Relaxed crystal structures

CuBeAlO3 (R-3m), relaxed in r2SCAN:
{"group": "R-3m", "cell": {"a": 2.793, "c": 46.955}, "sites": [["Cu", "3a", 0, 0, 0], ["Cu", "3b", 0, 0, 0.5], ["Al", "6c", 0, 0, 0.3937], ["Be", "6c", 0, 0, 0.783], ["O", "6c", 0, 0, 0.0397], ["O", "6c", 0, 0, 0.7481], ["O", "6c", 0, 0, 0.46]]}

Cu3AuAl4O8 (R-3m), relaxed in r2SCAN:
{"group": "R-3m", "cell": {"a": 5.704, "c": 17.33}, "sites": [["Au", "3a", 0, 0, 0], ["Cu", "9e", 0.5, 0, 0], ["Al", "3b", 0, 0, 0.5], ["Al", "9d", 0.5, 0, 0.5], ["O", "6c", 0, 0, 0.1151], ["O", "18h", 0.4995, 0.5005, 0.1099]]}

Cu2AuAl3O6 (P-3m1), relaxed in r2SCAN:
{"group": "P-3m1", "cell": {"a": 2.866, "c": 17.414}, "sites": [["Au", "1a", 0, 0, 0], ["Cu", "2d", "2/3", "1/3", 0.3382], ["Al", "2d", "1/3", "2/3", 0.1763], ["Al", "1b", 0, 0, 0.5], ["O", "2c", 0, 0, 0.1218], ["O", "2d", "2/3", "1/3", 0.2315], ["O", "2d", "2/3", "1/3", 0.445]]}

AgCu3Al4O8 (R-3m), relaxed in r2SCAN:
{"group": "R-3m", "cell": {"a": 5.706, "c": 17.313}, "sites": [["Ag", "3a", 0, 0, 0], ["Cu", "9e", 0.5, 0, 0], ["Al", "3b", 0, 0, 0.5], ["Al", "9d", 0.5, 0, 0.5], ["O", "6c", 0, 0, 0.1171], ["O", "18h", 0.4983, 0.5017, 0.109]]}

Cu3AuGaAl3O8 (R-3m), relaxed in r2SCAN:
{"group": "R-3m", "cell": {"a": 5.762, "c": 17.379}, "sites": [["Au", "3a", 0, 0, 0], ["Cu", "9e", 0.5, 0, 0], ["Ga", "3b", 0, 0, 0.5], ["Al", "9d", 0.5, 0, 0.5], ["O", "6c", 0, 0, 0.1149], ["O", "18h", 0.5043, 0.4957, 0.1092]]}

Cu6AuGa3Al4O14 (R3), relaxed in r2SCAN:
{"group": "R3", "cell": {"a": 7.675, "c": 17.238}, "sites": [["Au", "3a", 0, 0, 0.9993], ["Cu", "9b", 0.4316, 0.1484, -0.0001], ["Cu", "9b", 0.5723, 0.8598, 0.0012], ["Ga", "9b", 0.4233, 0.1392, 0.5035], ["Al", "9b", 0.5717, 0.857, 0.4975], ["Al", "3a", 0, 0, 0.4999], ["O", "3a", 0, 0, 0.115], ["O", "3a", 0, 0, 0.8835], ["O", "9b", 0.4326, 0.1465, 0.1087], ["O", "9b", 0.565, 0.8585, 0.1097], ["O", "9b", 0.4298, 0.1527, 0.8907], ["O", "9b", 0.5825, 0.8648, 0.8928]]}

Cu5AuGa2Al4O12 (P2/m), relaxed in HSEsol:
{"group": "P2/m", "cell": {"a": 4.986, "b": 8.635, "c": 5.931, "beta": 106.12}, "sites": [["Au", "1a", 0, 0, 0], ["Cu", "2i", 0, 0.3384, 0], ["Cu", "2j", 0.5, 0.1701, 0], ["Cu", "1e", 0.5, 0.5, 0], ["Ga", "2k", 0, 0.1733, 0.5], ["Al", "1f", 0, 0.5, 0.5], ["Al", "1g", 0.5, 0, 0.5], ["Al", "2l", 0.5, 0.3359, 0.5], ["O", "2m", 0.1237, 0, 0.3425], ["O", "4o", 0.1145, 0.3401, 0.3274], ["O", "4o", 0.5989, 0.1691, 0.3267], ["O", "2n", 0.6115, 0.5, 0.3288]]}

Cu5AuGa2Al4O12 (P2/m), relaxed in r2SCAN:
{"group": "P2/m", "cell": {"a": 5.009, "b": 8.675, "c": 5.985, "beta": 106.03}, "sites": [["Au", "1a", 0, 0, 0], ["Cu", "2i", 0, 0.3402, 0], ["Cu", "2j", 0.5, 0.1722, 0], ["Cu", "1e", 0.5, 0.5, 0], ["Ga", "2k", 0, 0.1732, 0.5], ["Al", "1f", 0, 0.5, 0.5], ["Al", "1g", 0.5, 0, 0.5], ["Al", "2l", 0.5, 0.336, 0.5], ["O", "2m", 0.1248, 0, 0.3435], ["O", "4o", 0.1149, 0.3404, 0.3279], ["O", "4o", 0.5983, 0.1693, 0.3268], ["O", "2n", 0.6118, 0.5, 0.3296]]}
